Relaxed structures from a DFT study of an O vacancy in amorphous In-Ga oxide (In:Ga = 3:1)

They can include metastable forms and reference structures, such as a clean host or a free molecule. Learned potentials proposed many of the starting structures, and made any amorphous part.

A periodic cell (Ga18In54O107, charge +2), relaxed in r2SCAN:
179
Lattice="13.2832 0 0 0 13.2832 0 0 0 13.2832" pbc="T T T"
O 2.916 11.01 0.037
In 10.857 2.023 0.138
O 6.951 4.74 0.135
In 0.662 2.296 0.156
O 13.021 11.164 0.188
O 7.82 12.389 0.198
O 12.495 0.492 0.272
O 4.019 4.956 0.319
O 12.962 5.239 0.326
O 5.647 7.638 0.412
O 10.302 11.52 0.358
O 1.776 0.41 0.451
In 12.214 7.29 0.809
O 5.05 12.771 0.89
Ga 9.293 12.837 1.237
In 3.598 1.109 1.34
In 9.514 5.469 1.29
Ga 11.311 10.178 1.367
Ga 8.34 8.856 1.506
O 7.318 1.483 1.639
O 12.3 2.872 1.607
O 2.995 8.755 1.561
O 10.186 1.021 1.844
In 6.763 3.441 1.768
O 6.841 9.828 1.792
O 2.044 2.839 1.886
In 0.029 12.721 1.907
O 8.422 7.097 1.965
In 2.933 10.885 2.042
In 5.151 8.546 2.208
O 12.325 8.796 2.319
In 6.42 11.792 2.254
In 3.279 4.59 2.374
O 11.251 6.1 2.431
O 9.773 9.574 2.445
In 12.92 4.716 2.482
O 1.449 5.7 2.505
O 11.762 11.481 2.735
O 4.983 3.401 2.776
O 8.318 4.469 2.768
O 1.217 11.331 2.878
O 8.578 12.323 2.915
O 4.039 6.496 2.965
O 4.69 10.638 2.957
In 2.169 7.562 3.096
O 3.16 0.702 3.303
In 11.568 1.897 3.382
O 13.249 0.675 3.653
In 7.962 0.965 3.722
In 10.801 7.932 3.703
In 7.635 6.223 3.767
O 6.117 13.127 3.833
O 6.281 7.875 3.898
In 1.625 2.184 3.95
In 13.225 10.113 3.977
In 10.075 11.254 4.004
O 12.917 3.45 4.231
O 9.817 1.936 4.438
O 0.734 8.194 4.372
O 3.688 8.618 4.38
Ga 4.438 0.112 4.476
O 3.008 3.831 4.746
Ga 4.683 7.001 4.681
O 7.123 2.545 4.846
O 8.904 7.751 4.766
In 5.172 3.462 4.88
O 5.777 5.51 4.907
O 11.387 9.65 4.889
Ga 4.523 10.206 4.871
O 6.349 10.362 5.061
Ga 7.458 8.867 5.239
O 11.484 6.744 5.302
O 3.768 11.883 5.29
In 8.985 3.49 5.478
O 8.832 10.383 5.513
O 8.323 5.384 5.588
O 4.593 1.511 5.736
O 0.514 11.239 5.701
O 11.029 12.367 5.707
O 8.227 0.211 5.912
O 1.551 1.383 5.903
In 13.14 13.257 5.866
In 0.046 7.209 6.08
O 3.595 6.666 6.284
In 7.357 11.67 6.337
O 11.927 1.688 6.35
In 12.475 3.708 6.403
O 0.66 5.24 6.397
In 2.641 4.827 6.632
In 9.803 6.637 6.568
O 6.616 7.922 6.664
In 10.585 10.28 6.734
In 10.107 0.734 6.772
O 4.302 9.681 6.773
Ga 3.099 1.624 6.857
In 6.713 1.567 6.864
O 10.538 4.481 6.86
In 6.599 5.79 6.898
O 5.939 3.712 6.975
Ga 3.142 8.27 7.134
O 1.347 8.622 7.073
Ga 0.722 10.391 7.3
O 5.887 12.803 7.283
O 8.771 2.411 7.388
In 3.972 11.763 7.367
O 10.229 8.404 7.66
O 3.142 3.187 7.848
O 13.273 12.802 8.016
O 3.313 0.346 8.137
O 12.622 6.918 8.144
O 7.505 10.469 8.076
O 8.381 6.017 8.195
O 12.364 10.074 8.178
O 9.974 11.667 8.216
In 5.903 9.149 8.309
O 2.11 11.055 8.308
O 13.07 3.764 8.556
In 9.233 4.112 8.611
O 5.522 5.802 8.758
Ga 11.692 8.369 8.76
O 6.191 1.681 8.897
O 3.743 8.246 8.93
O 2.094 5.412 9.034
Ga 0.193 5.555 8.996
In 5.54 3.603 9.078
O 10.794 0.913 9.178
O 4.866 11.028 9.198
In 11.713 12.161 9.174
In 1.643 13.117 9.227
Ga 8.6 11.102 9.373
In 5.874 12.988 9.473
In 2.095 3.352 9.749
In 12.182 2.375 9.895
O 7.416 4.26 9.888
Ga 7.215 6.326 9.864
O 6.891 8.207 9.879
O 7.936 12.764 9.864
O 0.943 1.649 10.033
In 3.897 6.387 10.012
In 3.061 10.107 9.953
O 10.326 3.614 10.321
In 9.085 1.052 10.508
O 11.477 8.391 10.541
O 4.045 3.869 10.578
O 13.06 5.529 10.792
O 2.666 12.253 10.815
O 9.307 10.449 10.919
O 12.456 11.773 11.046
O 8.594 6.303 11.162
O 5.67 6.381 11.322
O 1.408 9.841 11.254
O 5.354 0.043 11.426
O 4.188 9.43 11.628
O 2.831 6.824 11.73
In 9.748 8.029 11.712
O 7.856 2.059 11.838
In 8.227 4.158 11.798
In 6.162 8.582 11.828
In 12.759 9.485 11.81
O 6.495 10.648 11.858
O 12.343 2.796 12.005
In 11.47 4.785 11.951
O 10.3 0.461 12.081
O 1.917 3.575 12.166
In 1.216 5.76 12.326
In 4.666 11.588 12.276
Ga 3.79 3.545 12.413
Ga 8.243 10.885 12.382
In 1.342 11.998 12.35
Ga 11.577 12.431 12.572
In 2.551 8.7 12.749
O 10.587 6.453 12.94
O 8.329 9.013 12.931
In 6.497 0.863 12.979
O 0.588 7.851 12.953
Ga 5.52 5.915 13.103
O 11.221 9.023 13.145
O 9.839 3.878 13.199
O 4.731 2.231 13.279

A periodic cell (Ga18In54O107, charge +2), relaxed in HSE06:
179
Lattice="13.2832 0 0 0 13.2832 0 0 0 13.2832" pbc="T T T"
O 2.94 11.026 0.05
O 6.948 4.723 0.116
In 10.873 2.048 0.182
In 0.671 2.303 0.17
O 13.059 11.2 0.187
O 7.823 12.37 0.203
O 12.501 0.507 0.308
O 4.032 4.934 0.315
O 12.97 5.266 0.336
O 1.781 0.429 0.425
O 5.638 7.626 0.407
O 10.335 11.512 0.407
In 12.223 7.299 0.801
O 5.075 12.773 0.873
Ga 9.314 12.862 1.204
In 3.594 1.065 1.313
In 9.533 5.48 1.306
Ga 11.295 10.155 1.392
O 2.983 8.725 1.543
Ga 8.342 8.842 1.522
O 7.324 1.509 1.622
O 12.312 2.896 1.617
In 6.782 3.461 1.766
O 6.845 9.809 1.821
O 10.184 1.048 1.879
O 2.042 2.841 1.897
In 0.014 12.701 1.921
O 8.408 7.081 1.965
In 2.912 10.821 2.042
In 5.154 8.53 2.204
In 6.425 11.773 2.226
O 12.315 8.776 2.328
In 3.285 4.585 2.364
O 11.259 6.105 2.436
In 12.925 4.73 2.492
O 1.457 5.686 2.538
O 9.772 9.553 2.467
O 5.02 3.468 2.78
O 8.325 4.484 2.773
O 11.775 11.451 2.753
O 4.681 10.619 2.935
O 1.218 11.319 2.877
O 8.596 12.337 2.895
O 4.028 6.495 2.971
In 2.169 7.552 3.101
O 3.18 0.711 3.281
In 11.574 1.91 3.371
O 13.238 0.681 3.641
In 7.935 0.956 3.686
In 10.818 7.936 3.722
In 7.633 6.234 3.768
O 6.105 13.121 3.773
In 1.632 2.165 3.924
O 6.274 7.865 3.9
In 13.224 10.116 3.992
In 10.066 11.246 3.998
O 12.881 3.457 4.234
O 0.737 8.198 4.365
O 3.694 8.619 4.376
Ga 4.445 0.107 4.454
O 9.831 1.939 4.477
O 3.02 3.809 4.73
Ga 4.676 6.998 4.681
O 7.125 2.541 4.816
O 8.905 7.755 4.761
In 5.183 3.469 4.875
O 5.769 5.515 4.931
O 11.386 9.662 4.897
Ga 4.537 10.203 4.861
O 6.36 10.355 5.065
Ga 7.46 8.86 5.245
O 11.488 6.771 5.325
O 3.801 11.88 5.288
In 8.939 3.517 5.455
O 8.84 10.389 5.525
O 8.312 5.407 5.582
O 4.608 1.508 5.713
O 0.498 11.255 5.706
O 11.016 12.387 5.663
O 8.171 0.203 5.86
O 1.565 1.363 5.858
In 13.149 13.264 5.88
In 0.055 7.217 6.086
O 3.573 6.667 6.277
In 7.359 11.657 6.346
O 11.953 1.687 6.392
In 12.45 3.726 6.399
O 0.653 5.244 6.37
In 10.078 0.807 6.512
In 2.623 4.824 6.568
In 9.798 6.638 6.567
O 6.624 7.923 6.673
In 10.589 10.271 6.742
Ga 3.101 1.629 6.821
O 10.513 4.484 6.833
O 4.312 9.68 6.773
In 6.706 1.565 6.855
In 6.596 5.794 6.906
O 5.967 3.704 6.973
O 1.355 8.639 7.04
Ga 3.141 8.277 7.129
O 8.782 2.407 7.344
Ga 0.722 10.4 7.301
O 5.897 12.794 7.289
In 3.978 11.766 7.364
O 10.244 8.387 7.656
O 3.11 3.202 7.789
O 13.28 12.791 8.027
O 3.29 0.346 8.093
O 7.5 10.479 8.088
O 8.378 5.996 8.189
O 12.668 6.939 8.16
O 12.37 10.06 8.156
O 10.004 11.625 8.241
In 5.901 9.161 8.301
O 2.122 11.055 8.297
O 13.009 3.795 8.535
In 9.246 4.097 8.601
O 5.519 5.782 8.764
Ga 11.703 8.372 8.762
O 6.154 1.672 8.867
O 3.724 8.249 8.926
Ga 0.188 5.55 9.013
In 5.578 3.602 9.086
O 2.084 5.394 9.075
O 4.861 11.036 9.195
In 11.705 12.219 9.182
In 1.648 13.143 9.214
O 10.85 0.921 9.402
Ga 8.616 11.098 9.377
In 5.901 12.984 9.469
In 2.147 3.35 9.72
In 12.202 2.429 9.924
O 7.438 4.257 9.889
Ga 7.223 6.325 9.859
O 6.839 8.194 9.871
In 3.051 10.125 9.949
O 7.956 12.76 9.872
O 0.965 1.695 9.986
In 3.89 6.401 10
O 10.343 3.695 10.324
O 11.466 8.415 10.541
In 9.112 0.989 10.611
O 4.062 3.808 10.572
O 13.045 5.519 10.803
O 2.629 12.268 10.803
O 9.254 10.423 10.935
O 12.387 11.758 11.061
O 8.58 6.325 11.169
O 5.649 6.373 11.318
O 1.404 9.852 11.26
O 5.388 0.003 11.421
O 4.156 9.427 11.616
O 2.822 6.807 11.723
In 9.753 8.032 11.724
O 7.845 2.061 11.828
In 8.244 4.16 11.794
In 6.112 8.553 11.813
In 12.75 9.514 11.797
O 6.464 10.592 11.929
O 12.337 2.803 12.033
In 11.465 4.797 11.967
O 1.915 3.58 12.185
O 10.218 0.432 12.267
In 1.205 5.751 12.308
In 4.677 11.579 12.289
Ga 3.782 3.527 12.411
Ga 8.214 10.852 12.402
In 1.369 12.001 12.367
Ga 11.59 12.433 12.614
In 2.533 8.681 12.727
O 0.582 7.851 12.932
In 6.493 0.867 12.978
O 10.587 6.461 12.95
O 8.359 9.006 12.961
Ga 5.521 5.9 13.096
O 11.249 9.032 13.149
O 9.838 3.891 13.212
O 4.706 2.2 13.27

A periodic cell (Ga18In54O107, charge +2), relaxed in r2SCAN:
179
Lattice="13.2832 0 0 0 13.2832 0 0 0 13.2832" pbc="T T T"
In 0.866 2.922 0.077
O 6.89 4.799 0.125
In 11.028 2.164 0.212
O 5.295 2.322 0.174
O 3.927 4.765 0.294
O 10.336 11.404 0.28
O 0.113 1.015 0.447
O 13.199 4.933 0.363
O 1.075 7.471 0.427
O 5.493 7.609 0.387
O 3.056 12.287 0.404
In 12.344 7.312 0.832
O 5.593 12.761 0.944
In 4.029 0.948 1.242
Ga 9.415 12.843 1.2
Ga 11.226 10.09 1.378
In 9.796 5.221 1.482
Ga 8.333 8.706 1.52
O 3.019 9.109 1.504
O 7.745 1.551 1.631
O 10.813 0.661 1.705
In 6.715 3.386 1.658
O 6.85 9.744 1.785
O 11.456 3.377 1.946
In 12.95 12.853 1.928
O 8.604 6.965 1.973
O 1.618 3.212 2.098
In 2.847 11.158 2.104
In 5.083 8.598 2.2
O 12.314 8.828 2.335
In 3.247 4.651 2.443
O 9.726 9.532 2.436
O 11.427 6.188 2.455
In 6.516 11.643 2.517
In 13.054 4.71 2.582
O 11.655 11.416 2.704
O 4.972 3.435 2.786
O 8.302 4.385 2.807
O 4.022 6.62 2.82
O 1.023 11.449 2.751
O 8.614 12.351 2.845
O 1.478 5.776 2.932
In 2.078 7.714 2.851
O 4.632 10.758 2.941
O 3.201 0.745 3.136
In 11.551 2.045 3.552
O 13.179 0.74 3.688
In 7.902 0.998 3.706
In 7.614 6.195 3.705
In 10.79 7.924 3.695
O 6.076 13.205 3.822
O 6.292 7.869 3.855
In 1.613 2.216 3.961
In 13.196 10.167 3.955
In 10.038 11.258 4.027
O 12.969 3.476 4.347
O 0.811 8.325 4.344
O 3.719 8.678 4.27
Ga 4.38 0.158 4.451
O 9.748 1.884 4.471
Ga 4.62 7.032 4.603
O 3.03 3.838 4.783
O 8.892 7.755 4.759
O 7.08 2.549 4.87
In 5.161 3.48 4.887
O 5.709 5.543 4.883
O 11.356 9.672 4.873
Ga 4.493 10.257 4.851
O 6.351 10.42 4.933
Ga 7.415 8.853 5.199
O 11.502 6.791 5.314
O 3.735 11.932 5.29
In 8.919 3.531 5.42
O 8.785 10.372 5.508
O 8.268 5.416 5.569
O 4.573 1.511 5.736
O 0.526 11.268 5.672
O 11.011 12.401 5.675
In 13.13 0 5.814
O 1.602 1.307 5.842
O 8.165 0.182 5.871
In 0.115 7.226 5.991
O 11.917 1.744 6.31
O 3.607 6.737 6.275
O 0.695 5.277 6.414
In 7.328 11.647 6.37
In 12.494 3.774 6.471
In 9.788 6.637 6.542
In 10.06 0.813 6.605
In 2.674 4.877 6.641
O 6.584 7.973 6.661
O 4.303 9.739 6.746
In 10.538 10.204 6.716
O 10.521 4.505 6.814
Ga 3.086 1.63 6.863
In 6.694 1.559 6.852
In 6.551 5.828 6.875
O 5.919 3.723 6.995
O 1.364 8.642 7.055
Ga 3.152 8.323 7.157
O 8.763 2.439 7.324
Ga 0.727 10.396 7.26
O 5.865 12.784 7.318
In 3.944 11.79 7.397
O 10.203 8.368 7.681
O 3.093 3.194 7.825
O 13.259 12.86 7.933
O 12.679 6.923 8.094
O 12.348 10.071 8.1
O 7.423 10.478 8.118
O 9.87 11.615 8.136
O 3.277 0.366 8.167
O 8.35 6.03 8.169
In 5.845 9.158 8.342
O 2.077 11.061 8.335
O 13.187 3.808 8.622
In 9.235 4.122 8.583
Ga 11.719 8.338 8.712
O 5.536 5.801 8.759
O 6.303 1.646 8.899
In 11.637 12.209 8.943
O 2.192 5.47 9.015
Ga 0.283 5.632 9.032
O 3.777 8.353 8.958
In 5.615 3.57 9.114
O 10.812 0.939 9.168
In 1.576 13.119 9.204
O 4.791 11.082 9.279
Ga 8.597 11.03 9.386
In 5.921 12.979 9.524
In 2.151 3.345 9.748
In 12.216 2.397 9.911
O 7.463 4.291 9.902
Ga 7.25 6.352 9.855
O 6.834 8.224 9.919
In 3.934 6.456 9.954
O 7.992 12.689 9.982
O 0.936 1.613 10.128
In 2.985 10.234 10.099
O 10.479 3.728 10.195
O 11.532 8.391 10.493
In 9.208 0.973 10.552
O 4.164 3.508 10.601
O 13.101 5.777 10.82
O 12.122 11.617 10.817
O 9.318 10.283 10.877
O 2.267 12.202 10.91
O 8.67 6.333 11.132
O 1.409 9.349 11.196
O 5.679 6.368 11.315
O 5.382 0.075 11.48
In 12.757 9.757 11.528
O 2.984 6.874 11.723
In 9.855 8.005 11.709
O 8.036 2.096 11.772
O 1.963 3.887 11.83
In 8.194 4.244 11.843
In 11.485 4.861 11.829
In 6.135 8.572 11.882
O 4.116 9.735 11.897
O 12.365 2.915 12.001
O 6.583 10.6 11.975
O 10.647 0.592 12.094
In 1.33 5.824 12.313
Ga 3.838 3.208 12.434
Ga 8.37 10.826 12.38
Ga 11.535 12.318 12.415
In 4.835 11.661 12.488
In 1.481 13.128 12.55
In 2.584 8.612 12.789
In 6.788 0.855 12.925
O 2.729 1.714 13.023
O 10.777 6.475 12.972
O 8.467 8.964 12.977
O 9.853 3.927 13.094
Ga 5.365 5.847 13.07
O 11.564 9.083 13.082
O 13.115 11.764 13.247
O 8.175 12.538 13.159

A periodic cell (Ga18In54O107, charge +2), relaxed in HSE06:
179
Lattice="13.2832 0 0 0 13.2832 0 0 0 13.2832" pbc="T T T"
O 13.15 11.789 0.048
In 0.877 2.957 0.093
O 6.938 4.759 0.079
In 11.105 2.098 0.232
O 5.296 2.293 0.214
O 4.016 4.758 0.3
O 13.187 5.024 0.301
O 10.333 11.362 0.32
O 5.522 7.588 0.38
O 3.061 12.26 0.416
O 0.163 1.042 0.495
In 12.306 7.261 0.838
O 5.596 12.732 0.966
In 4.027 0.903 1.235
Ga 9.439 12.804 1.205
In 9.717 5.272 1.428
Ga 11.214 10.043 1.404
Ga 8.325 8.715 1.519
O 2.903 8.96 1.478
O 10.812 0.634 1.739
O 7.703 1.571 1.653
In 6.705 3.407 1.656
O 6.837 9.736 1.797
O 11.636 3.285 1.915
O 8.529 6.97 1.959
In 2.789 11.019 2.013
In 12.949 12.85 1.96
O 1.622 3.3 2.116
In 5.095 8.545 2.175
O 12.321 8.778 2.335
In 3.264 4.721 2.374
O 1.458 5.942 2.536
O 11.383 6.144 2.452
O 9.721 9.498 2.465
In 13.075 4.726 2.552
In 6.477 11.606 2.554
O 11.666 11.379 2.719
O 5.001 3.576 2.806
O 8.285 4.418 2.782
O 1.048 11.439 2.794
O 8.598 12.334 2.843
O 4.035 6.649 2.927
O 4.572 10.645 2.895
O 3.231 0.855 3.14
In 2.16 7.749 3.109
In 11.579 2.055 3.573
O 13.197 0.752 3.7
In 7.884 0.993 3.69
In 7.618 6.202 3.725
In 10.812 7.907 3.717
O 6.053 13.195 3.806
O 6.285 7.885 3.866
In 1.628 2.252 3.952
In 13.174 10.187 3.98
In 10.023 11.24 4.019
O 12.99 3.532 4.346
Ga 4.369 0.199 4.447
O 9.739 1.915 4.433
O 0.741 8.33 4.416
O 3.681 8.68 4.412
Ga 4.682 7.064 4.691
O 3.021 3.9 4.782
O 8.891 7.746 4.754
O 7.068 2.541 4.867
In 5.161 3.519 4.889
O 5.742 5.565 4.938
O 11.341 9.668 4.878
Ga 4.492 10.283 4.853
O 6.352 10.436 4.895
Ga 7.428 8.863 5.2
O 11.503 6.79 5.337
O 3.757 11.958 5.279
In 8.897 3.52 5.431
O 8.777 10.37 5.518
O 8.282 5.411 5.57
O 10.988 12.387 5.641
O 4.564 1.553 5.725
O 0.496 11.284 5.697
In 13.139 0.012 5.835
O 8.15 0.179 5.838
O 1.595 1.351 5.834
In 0.078 7.269 6.081
O 11.896 1.736 6.235
O 3.612 6.751 6.32
In 12.464 3.783 6.432
In 7.314 11.652 6.353
In 10.051 0.797 6.512
O 0.688 5.319 6.47
In 9.786 6.631 6.545
In 2.665 4.901 6.639
O 6.573 7.975 6.647
In 10.547 10.227 6.719
In 6.691 1.567 6.845
O 10.499 4.499 6.808
O 4.341 9.787 6.768
Ga 3.08 1.679 6.853
In 6.58 5.821 6.908
O 5.948 3.727 7.002
O 1.392 8.682 7.075
Ga 3.177 8.37 7.164
O 8.785 2.409 7.313
Ga 0.737 10.426 7.292
O 5.884 12.801 7.31
In 3.965 11.836 7.394
O 10.204 8.376 7.657
O 3.092 3.238 7.82
O 13.24 12.841 7.963
O 3.265 0.4 8.131
O 12.679 6.965 8.113
O 12.35 10.056 8.097
O 7.428 10.499 8.105
O 8.358 6.011 8.179
O 9.931 11.607 8.17
In 5.872 9.164 8.339
O 2.109 11.12 8.319
O 13.052 3.792 8.513
In 9.24 4.098 8.583
Ga 11.684 8.354 8.732
O 5.529 5.785 8.775
O 6.252 1.652 8.869
Ga 0.237 5.566 8.933
O 3.825 8.377 8.954
In 5.629 3.577 9.122
O 2.155 5.45 9.078
In 11.684 12.142 9.059
In 1.578 13.187 9.183
O 10.902 0.882 9.304
O 4.81 11.149 9.288
Ga 8.609 11.047 9.371
In 5.953 13.01 9.543
In 2.23 3.366 9.79
In 12.227 2.427 9.907
O 7.471 4.276 9.905
Ga 7.25 6.341 9.881
In 3.935 6.5 9.946
O 6.828 8.219 9.917
O 0.963 1.71 10.041
O 8.017 12.711 9.956
In 3.023 10.357 10.102
O 10.429 3.697 10.227
O 11.497 8.302 10.508
In 9.286 0.898 10.642
O 4.2 3.464 10.631
O 13.006 5.636 10.708
O 9.286 10.284 10.868
O 12.142 11.389 10.887
O 2.255 12.316 10.905
O 8.657 6.314 11.146
O 1.482 9.457 11.092
O 5.677 6.395 11.303
O 5.43 0.063 11.509
In 12.831 9.465 11.621
O 2.98 6.83 11.734
In 9.827 7.982 11.738
O 8.068 2.046 11.777
In 8.257 4.175 11.818
O 1.986 3.915 11.87
In 11.459 4.82 11.864
In 6.136 8.58 11.877
O 4.119 9.755 11.932
O 12.382 2.895 12.006
O 6.585 10.59 11.984
In 1.221 5.857 12.129
O 10.71 0.489 12.163
Ga 8.369 10.82 12.377
Ga 11.569 12.174 12.432
Ga 3.86 3.201 12.467
In 4.876 11.66 12.511
In 1.477 13.124 12.594
In 2.553 8.595 12.705
In 6.809 0.854 12.964
Ga 5.433 5.831 13.042
O 10.712 6.427 12.99
O 0.633 7.758 12.966
O 8.437 8.96 12.977
O 2.737 1.724 13.054
O 9.876 3.864 13.141
O 11.435 9.045 13.103
O 8.198 12.537 13.155

A periodic cell (Ga18In54O107), relaxed in r2SCAN:
179
Lattice="13.2832 0 0 0 13.2832 0 0 0 13.2832" pbc="T T T"
O 7.931 12.439 0.033
O 13.071 0.425 0.08
In 10.922 2.013 0.122
In 0.703 2.649 0.113
O 6.962 4.721 0.064
O 5.125 2.293 0.243
O 3.992 4.81 0.304
O 13.008 5.202 0.293
O 12.872 11.074 0.304
O 10.248 11.441 0.291
O 5.707 7.508 0.379
In 12.224 7.248 0.825
O 5.145 12.603 0.956
Ga 9.297 12.776 1.228
In 9.514 5.392 1.325
Ga 11.388 10.164 1.327
O 2.131 12.956 1.258
In 3.775 1.032 1.361
O 3.035 8.841 1.44
Ga 8.365 8.838 1.506
O 12.244 2.859 1.59
In 6.629 3.373 1.646
O 10.478 0.779 1.741
O 7.461 1.469 1.674
O 6.819 9.797 1.73
In 2.924 11.047 1.738
O 1.703 3.186 2.043
O 8.51 7.096 2.02
In 0.146 12.571 1.991
In 5.129 8.507 2.093
O 12.277 8.73 2.348
In 3.218 4.728 2.373
O 11.273 6.013 2.436
O 9.763 9.601 2.443
In 13.03 4.675 2.47
O 1.42 5.909 2.504
In 6.362 11.656 2.493
O 8.192 4.448 2.708
O 4.955 3.611 2.82
O 11.76 11.463 2.783
O 3.98 6.686 2.949
O 4.535 10.548 2.942
O 1.254 10.963 2.868
O 8.528 12.302 2.901
In 2.108 7.79 3.042
O 3.325 1.097 3.376
In 11.601 1.83 3.371
O 0.011 0.633 3.694
In 7.916 0.969 3.721
In 7.564 6.197 3.732
In 10.756 7.886 3.67
O 6.216 7.907 3.857
O 6.05 13.155 3.898
In 1.602 2.267 4.013
In 10.05 11.23 3.995
In 13.165 10.102 4.071
O 12.876 3.437 4.25
O 9.768 1.974 4.281
O 0.695 8.197 4.419
Ga 4.386 0.22 4.572
Ga 4.643 7.03 4.684
O 3.538 8.645 4.721
O 2.973 3.899 4.814
O 8.846 7.746 4.755
O 7.059 2.521 4.872
In 5.111 3.476 4.903
O 5.736 5.537 4.888
O 11.312 9.616 4.907
Ga 4.435 10.295 4.857
O 6.306 10.424 4.916
Ga 7.401 8.883 5.174
O 11.445 6.75 5.31
O 3.707 11.973 5.33
In 8.956 3.464 5.435
O 8.279 5.364 5.545
O 8.756 10.377 5.513
O 10.989 12.333 5.729
O 0.494 11.272 5.768
O 8.198 0.19 5.911
O 4.543 1.544 5.893
In 13.129 13.28 5.947
O 1.524 1.427 5.967
In 0.023 7.217 6.094
O 11.846 1.674 6.327
O 3.632 6.633 6.313
In 7.276 11.667 6.326
In 12.41 3.72 6.377
O 0.632 5.247 6.41
In 9.749 6.639 6.542
O 6.561 7.931 6.599
In 2.613 4.856 6.707
In 10.523 10.266 6.737
In 10.069 0.66 6.85
O 10.463 4.473 6.808
O 4.363 9.845 6.822
In 6.687 1.57 6.874
In 6.558 5.779 6.873
Ga 3.166 8.371 6.853
Ga 3.019 1.638 7.011
O 5.937 3.711 6.986
O 1.371 8.681 7.077
O 5.845 12.801 7.329
O 8.756 2.382 7.353
Ga 0.711 10.432 7.377
In 3.899 11.849 7.455
O 10.178 8.395 7.684
O 3.167 3.232 7.931
O 12.616 6.964 8.113
O 7.406 10.49 8.09
O 13.269 12.788 8.11
O 8.342 5.988 8.158
O 12.311 10.075 8.156
O 9.898 11.674 8.203
O 3.172 0.36 8.308
In 5.89 9.086 8.284
O 2.086 11.081 8.434
O 12.857 3.847 8.494
In 9.207 4.075 8.579
O 5.486 5.754 8.738
O 3.831 8.219 8.752
Ga 11.662 8.375 8.777
O 6.211 1.668 8.916
O 2.059 5.433 9.042
Ga 0.138 5.562 8.963
In 5.502 3.576 9.097
O 10.77 0.877 9.153
In 11.671 12.083 9.189
Ga 8.549 11.057 9.383
O 4.745 11.152 9.359
In 5.871 13.014 9.541
In 1.539 13.071 9.54
In 12.145 2.395 9.85
Ga 7.233 6.269 9.845
O 6.91 8.146 9.828
O 0.879 1.791 9.898
In 2.141 3.41 9.864
O 7.409 4.234 9.874
In 3.106 9.884 9.865
O 7.929 12.718 9.945
In 3.908 6.453 9.958
O 10.275 3.58 10.31
In 9.168 0.954 10.576
O 11.542 8.368 10.553
O 4.112 3.59 10.683
O 12.951 5.634 10.741
O 9.349 10.338 10.844
O 1.436 9.518 10.976
O 12.287 11.555 11.039
O 8.632 6.281 11.126
O 5.683 6.322 11.265
O 5.264 13.276 11.506
O 4.331 9.312 11.561
O 2.895 6.865 11.691
In 9.832 7.985 11.709
O 7.932 1.988 11.84
In 8.248 4.105 11.775
In 6.302 8.477 11.828
In 12.826 9.569 11.818
O 6.687 10.556 11.797
In 11.452 4.788 11.938
O 12.331 2.831 11.976
O 1.84 3.914 11.994
O 10.551 0.445 12.063
In 1.171 5.914 12.207
In 4.891 11.396 12.287
Ga 8.442 10.847 12.389
In 1.73 12.908 12.393
Ga 3.703 3.257 12.502
In 2.565 8.759 12.64
Ga 11.757 12.369 12.628
O 2.613 1.692 12.935
O 8.392 8.951 12.936
O 2.909 11.054 12.902
In 6.584 0.787 12.998
Ga 5.456 5.794 13.018
O 10.573 6.395 12.977
O 0.616 7.886 13
O 11.253 8.945 13.132
O 9.837 3.824 13.197
